Relaxed structures: Fd-3m LaPt2(100) on Pm-3m LuMg(100)

4 cells of LaPt2(100) on 9 of LuMg(100), with [01-1] along [010]; the film is strained by +0.9% and +0.9% in the plane and −1.1% along its normal. The learned potential PET-MAD placed the film on the substrate, for up to three pairs of terminations. DFT then relaxed up to 6 Å on each side of the interface, with the rest of the substrate held and the rest of the film rigid, and the same atoms of each slab alone.

The interface (24 La, 36 Lu, 36 Mg and 48 Pt atoms), relaxed in r2SCAN+rVV10:
144
Lattice="11.129 0 0 0 11.129 0 0 0 38.4" pbc="T T F"
Mg 1.855 1.851 6.624
Mg 5.565 1.851 6.624
Mg 9.275 1.851 6.624
Mg 1.855 5.561 6.624
Mg 5.565 5.561 6.624
Mg 9.275 5.561 6.624
Mg 1.855 9.27 6.624
Mg 5.565 9.27 6.624
Mg 9.275 9.27 6.624
Lu 0.001 -0.001 8.524
Lu 3.711 -0.001 8.524
Lu 7.42 -0.001 8.524
Lu 0.001 3.709 8.524
Lu 3.711 3.709 8.524
Lu 7.42 3.709 8.524
Lu 0.001 7.418 8.524
Lu 3.711 7.418 8.524
Lu 7.42 7.418 8.524
Mg 1.857 1.853 10.373
Mg 5.566 1.853 10.373
Mg 9.276 1.853 10.373
Mg 1.857 5.562 10.373
Mg 5.566 5.562 10.373
Mg 9.276 5.562 10.373
Mg 1.857 9.272 10.373
Mg 5.566 9.272 10.373
Mg 9.276 9.272 10.373
Lu 0 0 12.188
Lu 3.71 0 12.188
Lu 7.419 0 12.188
Lu 0 3.71 12.188
Lu 3.71 3.71 12.188
Lu 7.419 3.71 12.188
Lu 0 7.419 12.188
Lu 3.71 7.419 12.188
Lu 7.419 7.419 12.188
Mg 1.855 1.855 14.043
Mg 5.564 1.855 14.043
Mg 9.274 1.855 14.043
Mg 1.855 5.564 14.043
Mg 5.564 5.564 14.043
Mg 9.274 5.564 14.043
Mg 1.855 9.274 14.043
Mg 5.564 9.274 14.043
Mg 9.274 9.274 14.043
Lu 7.429 3.633 15.823
Lu 11.124 7.42 15.788
Lu 7.471 7.519 15.843
Lu 0.067 3.668 15.85
Lu 3.656 7.362 15.857
Lu 3.614 11.117 15.926
Lu 0.091 0.03 15.996
Lu 3.596 3.682 15.97
Lu 7.516 11.122 15.953
Mg 5.634 5.605 17.425
Mg 9.36 5.536 17.54
Mg 5.454 1.728 17.645
Mg 5.437 9.273 17.728
Mg 9.448 1.933 17.826
Mg 1.891 8.969 17.762
Mg 9.586 9.316 18.009
Mg 1.582 5.659 18.078
Mg 1.52 1.949 18.723
Lu 7.32 3.621 19.141
Lu 7.507 7.382 19.292
Lu 7.288 11.093 19.381
Lu 4.035 3.835 19.484
Lu 4.065 7.203 19.66
Pt 1.533 10.505 19.711
Lu 4.15 11.098 20.324
Lu 10.276 0.322 20.538
Lu 10.063 4.831 20.594
Lu 0.196 8.185 20.738
Pt 5.812 8.912 20.83
Pt 8.755 9.199 20.788
Pt 5.765 2.245 20.95
Pt 8.643 2.517 21.224
Pt 2.983 2.392 21.352
Pt 0.372 2.643 21.358
Pt 2.867 8.558 21.506
La 6.697 5.274 21.933
La 1.959 5.332 22.093
La 7.246 0.015 22.578
La 1.715 11.06 22.616
Pt 10.201 6.645 22.837
Pt 4.452 6.855 23.021
Pt 4.451 3.943 23.17
Pt 9.962 3.978 23.247
Pt 10.211 9.528 23.165
Pt 4.513 1.208 23.266
Pt 10.067 1.203 23.291
Pt 4.627 9.607 23.293
La 7.48 8.051 23.766
La 7.281 2.842 24.174
La 1.651 8.076 24.238
La 1.633 2.743 24.29
Pt 0.306 5.423 25.099
Pt 3.124 5.427 25.116
Pt 5.891 5.474 25.063
Pt 8.665 5.526 25.069
Pt 8.688 10.928 25.191
Pt 0.296 10.955 25.239
Pt 3.139 10.955 25.226
Pt 5.899 11.013 25.23
La 4.65 8.185 25.977
La 4.52 2.634 26.072
La 10.015 2.629 26.123
La 9.981 8.182 26.069
Pt 1.722 1.243 27.07
Pt 7.287 1.243 27.07
Pt 1.724 4.028 27.066
Pt 7.288 4.028 27.066
Pt 1.722 6.808 27.07
Pt 7.287 6.808 27.07
Pt 1.724 9.592 27.066
Pt 7.288 9.592 27.066
La 4.503 5.422 28.018
La 10.068 5.422 28.018
La 4.503 10.987 28.018
La 10.068 10.987 28.018
Pt 0.348 2.636 29.023
Pt 3.093 2.638 29.028
Pt 5.912 2.636 29.023
Pt 8.658 2.638 29.028
Pt 0.348 8.2 29.023
Pt 3.093 8.202 29.028
Pt 5.912 8.2 29.023
Pt 8.658 8.202 29.028
La 1.717 5.418 29.935
La 7.282 5.418 29.935
La 1.717 10.983 29.935
La 7.282 10.983 29.935
Pt 4.503 1.178 30.863
Pt 10.068 1.178 30.863
Pt 4.513 4.091 30.869
Pt 10.077 4.091 30.869
Pt 4.503 6.742 30.863
Pt 10.068 6.742 30.863
Pt 4.513 9.655 30.869
Pt 10.077 9.655 30.869
La 1.717 2.637 31.791
La 7.282 2.637 31.791
La 1.717 8.201 31.791
La 7.282 8.201 31.791

The strained slab of Fd-3m LaPt2(100) alone (24 La and 48 Pt atoms), relaxed in r2SCAN+rVV10:
72
Lattice="11.129 0 0 0 11.129 0 0 0 24" pbc="T T F"
Pt 0.426 2.606 6.872
Pt 3.085 2.597 6.874
Pt 5.99 2.595 6.871
Pt 8.649 2.608 6.875
Pt 0.426 8.162 6.872
Pt 3.085 8.17 6.874
Pt 5.99 8.173 6.871
Pt 8.649 8.16 6.875
La 1.761 5.386 7.243
La 7.313 5.386 7.245
La 1.744 10.95 7.245
La 7.315 10.951 7.242
Pt 10.104 1.206 8.642
Pt 4.541 3.996 8.643
Pt 4.541 6.77 8.641
Pt 10.103 9.56 8.644
Pt 4.538 1.209 8.653
Pt 10.105 3.993 8.655
Pt 10.105 6.773 8.654
Pt 4.539 9.557 8.655
La 1.757 2.603 9.49
La 7.322 2.602 9.49
La 1.757 8.166 9.49
La 7.322 8.168 9.49
Pt 0.361 5.384 10.523
Pt 3.155 5.385 10.518
Pt 5.926 5.385 10.519
Pt 8.719 5.385 10.523
Pt 0.361 10.949 10.519
Pt 3.154 10.949 10.523
Pt 5.925 10.949 10.523
Pt 8.719 10.95 10.519
La 4.54 2.604 11.452
La 10.104 2.602 11.453
La 4.54 8.167 11.453
La 10.104 8.169 11.453
Pt 1.758 1.208 12.433
Pt 7.322 1.208 12.433
Pt 1.759 3.992 12.43
Pt 7.323 3.992 12.43
Pt 1.758 6.772 12.433
Pt 7.322 6.772 12.433
Pt 1.759 9.556 12.43
Pt 7.323 9.556 12.43
La 4.539 5.386 13.381
La 10.103 5.386 13.381
La 4.539 10.951 13.381
La 10.103 10.951 13.381
Pt 0.383 2.6 14.386
Pt 3.129 2.602 14.391
Pt 5.947 2.6 14.386
Pt 8.693 2.602 14.391
Pt 0.383 8.164 14.386
Pt 3.129 8.166 14.391
Pt 5.947 8.164 14.386
Pt 8.693 8.166 14.391
La 1.752 5.382 15.299
La 7.317 5.382 15.299
La 1.752 10.947 15.299
La 7.317 10.947 15.299
Pt 4.539 1.142 16.227
Pt 10.103 1.142 16.227
Pt 4.548 4.055 16.233
Pt 10.113 4.055 16.233
Pt 4.539 6.706 16.227
Pt 10.103 6.706 16.227
Pt 4.548 9.619 16.233
Pt 10.113 9.619 16.233
La 1.753 2.601 17.154
La 7.317 2.601 17.154
La 1.753 8.165 17.154
La 7.317 8.165 17.154

The interface (24 La, 36 Lu, 36 Mg and 48 Pt atoms), relaxed in r2SCAN+rVV10:
144
Lattice="11.129 0 0 0 11.129 0 0 0 40.32" pbc="T T F"
Mg 1.855 1.851 7.279
Mg 5.565 1.851 7.279
Mg 9.275 1.851 7.279
Mg 1.855 5.561 7.279
Mg 5.565 5.561 7.279
Mg 9.275 5.561 7.279
Mg 1.855 9.27 7.279
Mg 5.565 9.27 7.279
Mg 9.275 9.27 7.279
Lu 0.001 -0.001 9.179
Lu 3.711 -0.001 9.179
Lu 7.42 -0.001 9.179
Lu 0.001 3.709 9.179
Lu 3.711 3.709 9.179
Lu 7.42 3.709 9.179
Lu 0.001 7.418 9.179
Lu 3.711 7.418 9.179
Lu 7.42 7.418 9.179
Mg 1.857 1.853 11.028
Mg 5.566 1.853 11.028
Mg 9.276 1.853 11.028
Mg 1.857 5.562 11.028
Mg 5.566 5.562 11.028
Mg 9.276 5.562 11.028
Mg 1.857 9.272 11.028
Mg 5.566 9.272 11.028
Mg 9.276 9.272 11.028
Lu 0 0 12.844
Lu 3.71 0 12.844
Lu 7.419 0 12.844
Lu 0 3.71 12.844
Lu 3.71 3.71 12.844
Lu 7.419 3.71 12.844
Lu 0 7.419 12.844
Lu 3.71 7.419 12.844
Lu 7.419 7.419 12.844
Mg 1.855 1.855 14.699
Mg 5.564 1.855 14.699
Mg 9.274 1.855 14.699
Mg 1.855 5.564 14.699
Mg 5.564 5.564 14.699
Mg 9.274 5.564 14.699
Mg 1.855 9.274 14.699
Mg 5.564 9.274 14.699
Mg 9.274 9.274 14.699
Lu 3.676 0.097 16.547
Lu 3.676 3.674 16.451
Lu 11.122 3.757 16.46
Lu 0.024 7.338 16.487
Lu 3.706 7.33 16.469
Lu 7.416 7.346 16.547
Lu 0.014 0.118 16.599
Lu 7.429 0.077 16.606
Lu 7.451 3.803 16.625
Mg 1.875 9.126 18.29
Mg 5.382 9.159 18.347
Mg 9.371 9.107 18.358
Mg 9.349 2.147 18.642
Mg 5.586 2.166 18.614
Mg 5.208 5.383 18.571
Mg 1.947 5.516 18.573
Mg 1.731 2.38 18.674
Mg 9.648 5.553 18.784
Lu 3.56 0.238 19.837
Lu 0.06 0.029 19.977
Lu 7.449 0.009 20.008
Lu 7.208 7.152 20.007
Pt 4.679 6.47 21.013
Lu 7.51 3.435 21.198
Pt 5.406 1.271 21.422
Lu 4.006 3.703 21.385
Lu 10.964 3.693 21.387
Pt 9.163 5.88 21.438
La 1.786 7.706 21.359
Pt 9.438 1.377 21.452
Lu 9.618 8.742 21.731
Lu 4.939 9.176 21.774
La 1.818 0.627 22.887
La 7.416 0.389 23.331
La 6.897 6.168 23.297
Pt 5.928 3.334 23.622
Pt 8.727 3.371 23.705
Pt 0.401 8.949 23.737
Pt 3.066 9.025 23.796
Pt 3.131 3.26 23.917
Pt 0.335 3.235 23.979
La 3.69 6.149 24.162
Pt 8.756 8.833 24.187
Pt 5.82 8.903 24.227
La 10.45 6.106 24.324
La 10.212 0.522 24.912
La 4.523 0.591 24.923
Pt 7.326 1.946 25.835
Pt 1.775 1.892 25.888
Pt 1.695 4.677 25.89
Pt 7.328 4.684 25.859
Pt 1.685 7.531 25.857
Pt 1.73 10.288 25.871
Pt 7.302 7.447 25.975
Pt 7.318 10.235 26.03
La 10.035 3.429 26.735
La 4.585 3.518 26.672
La 4.472 8.744 26.8
La 10.117 8.77 26.799
Pt 0.351 0.525 27.792
Pt 3.133 0.525 27.788
Pt 5.915 0.525 27.792
Pt 8.697 0.525 27.788
Pt 0.351 6.09 27.792
Pt 3.133 6.089 27.788
Pt 5.915 6.09 27.792
Pt 8.697 6.089 27.788
La 1.741 3.245 28.769
La 7.305 3.245 28.769
La 1.741 8.81 28.769
La 7.305 8.81 28.769
Pt 4.521 1.932 29.741
Pt 10.085 1.932 29.741
Pt 4.523 4.73 29.72
Pt 10.088 4.73 29.72
Pt 4.521 7.496 29.741
Pt 10.085 7.496 29.741
Pt 4.523 10.294 29.72
Pt 10.088 10.294 29.72
La 1.741 0.406 30.649
La 7.306 0.406 30.649
La 1.741 5.971 30.649
La 7.306 5.971 30.649
Pt 0.376 3.394 31.611
Pt 3.11 3.399 31.618
Pt 5.941 3.394 31.611
Pt 8.674 3.399 31.618
Pt 0.376 8.959 31.611
Pt 3.11 8.964 31.618
Pt 5.941 8.959 31.611
Pt 8.674 8.964 31.618
La 4.521 0.463 32.784
La 10.085 0.463 32.784
La 4.521 6.028 32.784
La 10.085 6.028 32.784
Pt 1.742 1.589 33.105
Pt 7.306 1.589 33.105
Pt 1.742 7.154 33.105
Pt 7.306 7.154 33.105

The strained slab of Fd-3m LaPt2(100) alone (24 La and 48 Pt atoms), relaxed in r2SCAN+rVV10:
72
Lattice="11.129 0 0 0 11.129 0 0 0 25.6" pbc="T T F"
La 10.261 8.117 7.032
Pt 1.813 8.588 7.191
Pt 10.191 1.592 7.907
Pt 10.116 5.293 7.883
Pt 4.59 1.539 8.027
La 1.833 0.358 8.229
La 7.361 0.579 8.392
La 2.265 6.073 8.697
La 6.874 6.115 8.784
Pt 8.689 8.954 9.34
Pt 0.401 3.425 9.433
Pt 5.936 3.432 9.439
Pt 8.776 3.403 9.426
Pt 5.93 8.928 9.443
Pt 3.232 3.387 9.456
Pt 3.305 8.953 9.453
Pt 0.295 8.964 9.578
La 10.188 0.496 10.397
La 10.154 6.262 10.378
La 4.562 0.481 10.579
Pt 1.782 1.955 11.299
Pt 7.391 1.965 11.306
Pt 7.378 10.343 11.334
Pt 1.77 4.744 11.389
Pt 7.424 4.747 11.388
Pt 1.8 7.537 11.371
Pt 7.448 7.558 11.367
Pt 1.86 10.324 11.36
La 4.595 3.746 12.044
La 4.622 8.513 12.068
La 10.169 3.366 12.239
La 10.143 8.961 12.341
Pt 0.431 0.587 13.277
Pt 3.213 0.586 13.274
Pt 5.995 0.587 13.277
Pt 8.778 0.586 13.274
Pt 0.431 6.151 13.277
Pt 3.213 6.151 13.274
Pt 5.995 6.151 13.277
Pt 8.778 6.151 13.274
La 1.821 3.307 14.255
La 7.385 3.307 14.255
La 1.821 8.871 14.255
La 7.385 8.871 14.255
Pt 4.601 1.993 15.226
Pt 10.166 1.993 15.226
Pt 4.604 4.791 15.206
Pt 10.168 4.791 15.206
Pt 4.601 7.558 15.226
Pt 10.166 7.558 15.226
Pt 4.604 10.355 15.206
Pt 10.168 10.355 15.206
La 1.822 0.468 16.135
La 7.386 0.468 16.135
La 1.822 6.032 16.135
La 7.386 6.032 16.135
Pt 0.456 3.455 17.096
Pt 3.19 3.46 17.103
Pt 6.021 3.455 17.096
Pt 8.754 3.46 17.103
Pt 0.456 9.02 17.096
Pt 3.19 9.025 17.103
Pt 6.021 9.02 17.096
Pt 8.754 9.025 17.103
La 4.601 0.525 18.27
La 10.165 0.525 18.27
La 4.601 6.089 18.27
La 10.165 6.089 18.27
Pt 1.822 1.651 18.591
Pt 7.387 1.651 18.591
Pt 1.822 7.215 18.591
Pt 7.387 7.215 18.591

The interface (24 La, 36 Lu, 36 Mg and 48 Pt atoms), relaxed in r2SCAN+rVV10:
144
Lattice="11.129 0 0 0 11.129 0 0 0 38.4" pbc="T T F"
Lu 0.003 0.003 6.888
Lu 3.713 0.003 6.888
Lu 7.423 0.003 6.888
Lu 0.003 3.712 6.888
Lu 3.713 3.712 6.888
Lu 7.423 3.712 6.888
Lu 0.003 7.422 6.888
Lu 3.713 7.422 6.888
Lu 7.423 7.422 6.888
Mg 1.857 1.858 8.712
Mg 5.567 1.858 8.712
Mg 9.276 1.858 8.712
Mg 1.857 5.568 8.712
Mg 5.567 5.568 8.712
Mg 9.276 5.568 8.712
Mg 1.857 9.277 8.712
Mg 5.567 9.277 8.712
Mg 9.276 9.277 8.712
Lu 3.707 0.002 10.538
Lu 7.417 0.002 10.538
Lu 11.126 0.002 10.538
Lu 3.707 3.712 10.538
Lu 7.417 3.712 10.538
Lu 11.126 3.712 10.538
Lu 3.707 7.421 10.538
Lu 7.417 7.421 10.538
Lu 11.126 7.421 10.538
Mg 1.855 1.855 12.364
Mg 5.564 1.855 12.364
Mg 9.274 1.855 12.364
Mg 1.855 5.564 12.364
Mg 5.564 5.564 12.364
Mg 9.274 5.564 12.364
Mg 1.855 9.274 12.364
Mg 5.564 9.274 12.364
Mg 9.274 9.274 12.364
Lu 0 0 14.219
Lu 3.71 0 14.219
Lu 7.419 0 14.219
Lu 0 3.71 14.219
Lu 3.71 3.71 14.219
Lu 7.419 3.71 14.219
Lu 0 7.419 14.219
Lu 3.71 7.419 14.219
Lu 7.419 7.419 14.219
Mg 1.69 1.739 16.109
Mg 5.565 1.701 16.068
Mg 9.436 1.739 16.107
Mg 1.691 5.681 16.116
Mg 5.564 5.713 16.065
Mg 9.435 5.681 16.114
Mg 1.687 9.272 16.231
Mg 5.565 9.28 16.221
Mg 9.439 9.272 16.231
Lu 3.638 3.705 17.462
Lu 7.489 3.706 17.463
Lu 3.556 0.025 18.05
Lu 3.572 7.403 18.044
Lu 7.556 7.4 18.046
Lu 7.574 0.027 18.053
Lu 11.124 3.703 18.101
Lu 11.128 0.046 18.694
Lu 11.127 7.366 18.701
Mg 5.561 2.051 19.222
Mg 5.561 5.361 19.222
Mg 5.562 9.287 19.466
Mg 2.602 2.354 19.979
Mg 8.515 2.356 19.986
Mg 2.588 5.081 19.954
Mg 8.527 5.079 19.962
Mg 2.642 9.271 20.464
Mg 8.476 9.27 20.467
Pt 4.164 0.425 20.829
Pt 6.955 0.422 20.827
Pt 4.163 6.99 20.827
Pt 6.954 6.993 20.826
Pt 1.351 0.49 21.034
Pt 9.765 0.486 21.028
Pt 1.349 6.929 21.046
Pt 9.768 6.931 21.042
La 11.126 3.719 21.8
La 5.552 3.709 21.916
La 11.124 9.278 22.232
La 5.557 9.27 22.391
Pt 2.808 2.306 22.797
Pt 8.309 2.306 22.797
Pt 2.809 5.11 22.79
Pt 8.307 5.109 22.791
Pt 2.831 7.875 23.107
Pt 8.285 7.875 23.106
Pt 2.828 10.671 23.104
Pt 8.289 10.671 23.103
La 5.56 1.013 23.892
La 11.12 1.021 23.895
La 5.559 6.401 23.893
La 11.12 6.404 23.905
Pt 1.393 3.711 24.787
Pt 4.161 3.709 24.835
Pt 6.955 3.71 24.834
Pt 9.724 3.71 24.787
Pt 1.387 9.275 24.971
Pt 4.134 9.275 25.037
Pt 6.983 9.276 25.036
Pt 9.73 9.274 24.971
La 2.778 0.969 25.814
La 8.338 0.968 25.816
La 2.78 6.452 25.814
La 8.335 6.452 25.816
Pt 5.559 2.317 26.819
Pt 11.124 2.317 26.819
Pt 5.558 5.097 26.823
Pt 11.123 5.097 26.823
Pt 5.559 7.882 26.819
Pt 11.124 7.882 26.819
Pt 5.558 10.662 26.823
Pt 11.123 10.662 26.823
La 2.775 3.712 27.77
La 8.339 3.712 27.77
La 2.775 9.276 27.77
La 8.339 9.276 27.77
Pt 1.365 0.927 28.78
Pt 4.183 0.925 28.776
Pt 6.929 0.927 28.78
Pt 9.748 0.925 28.776
Pt 1.365 6.492 28.78
Pt 4.183 6.489 28.776
Pt 6.929 6.492 28.78
Pt 9.748 6.489 28.776
La 5.553 3.708 29.688
La 11.117 3.708 29.688
La 5.553 9.272 29.688
La 11.117 9.272 29.688
Pt 2.784 2.38 30.622
Pt 8.348 2.38 30.622
Pt 2.775 5.032 30.616
Pt 8.339 5.032 30.616
Pt 2.784 7.944 30.622
Pt 8.348 7.944 30.622
Pt 2.775 10.596 30.616
Pt 8.339 10.596 30.616
La 5.553 0.926 31.543
La 11.118 0.926 31.543
La 5.553 6.491 31.543
La 11.118 6.491 31.543
